Relaxed surfaces of Gd (P63/mmc)

Miller indices refer to the conventional cell with roughly a = 3.6 Å, c = 5.8 Å. A slab's termination, or an adsorbate's site, needn't be the most stable one. Unless it was free, the lattice is the bulk crystal's, which may come from another functional.

A (0001) slab (Gd4, net moment 31 μB), relaxed in RPBE:
4
Lattice="3.7071 0 0 -1.8535 3.2104 0 0 0 24.2986" pbc="T T F"
Gd 1.854 1.07 7.797
Gd 0 2.14 10.62
Gd 1.854 1.07 13.679
Gd 0 2.14 16.502

A (0001) slab with H added as an adsorbate (Gd12H, net moment 92.7 μB), relaxed in RPBE with the first 6 atoms held:
13
Lattice="0 6.4209 0 -5.5606 3.2104 0 0 0 24.2986" pbc="T T F"
Gd -1.854 1.07 6.547
Gd -3.707 4.281 6.547
Gd 0 4.281 6.547
Gd -3.707 2.14 9.37
Gd 0 2.14 9.37
Gd -1.854 5.351 9.37
Gd -1.846 1.066 12.439
Gd -3.714 4.276 12.439
Gd 0 4.289 12.439
Gd -3.785 2.186 15.3
Gd -5.56 5.26 15.301
Gd -1.775 5.396 15.301
H 0 0 16.362

A (0001) slab with H added as an adsorbate (Gd12H, net moment 92.7 μB), relaxed in RPBE with the first 6 atoms held:
13
Lattice="0 6.4209 0 -5.5606 3.2104 0 0 0 24.2986" pbc="T T F"
Gd -1.854 1.07 6.547
Gd -3.707 4.281 6.547
Gd 0 4.281 6.547
Gd -3.707 2.14 9.37
Gd 0 2.14 9.37
Gd -1.854 5.351 9.37
Gd -1.854 1.07 12.408
Gd -3.707 4.281 12.485
Gd 0 4.281 12.485
Gd -3.614 2.087 15.348
Gd -0.093 2.087 15.348
Gd -1.854 5.458 15.348
H -1.854 1.07 16.418

A (0001) slab with N added as an adsorbate (Gd12N, net moment 92.7 μB), relaxed in RPBE with the first 6 atoms held:
13
Lattice="0 6.4209 0 -5.5606 3.2104 0 0 0 24.2986" pbc="T T F"
Gd -1.854 1.07 6.547
Gd -3.707 4.281 6.547
Gd 0 4.281 6.547
Gd -3.707 2.14 9.37
Gd 0 2.14 9.37
Gd -1.854 5.351 9.37
Gd -1.854 1.07 12.385
Gd -3.707 4.281 12.385
Gd 0 4.281 12.577
N 0 4.281 15.208
Gd 0 2.12 15.317
Gd -3.689 2.151 15.317
Gd -1.871 5.361 15.317
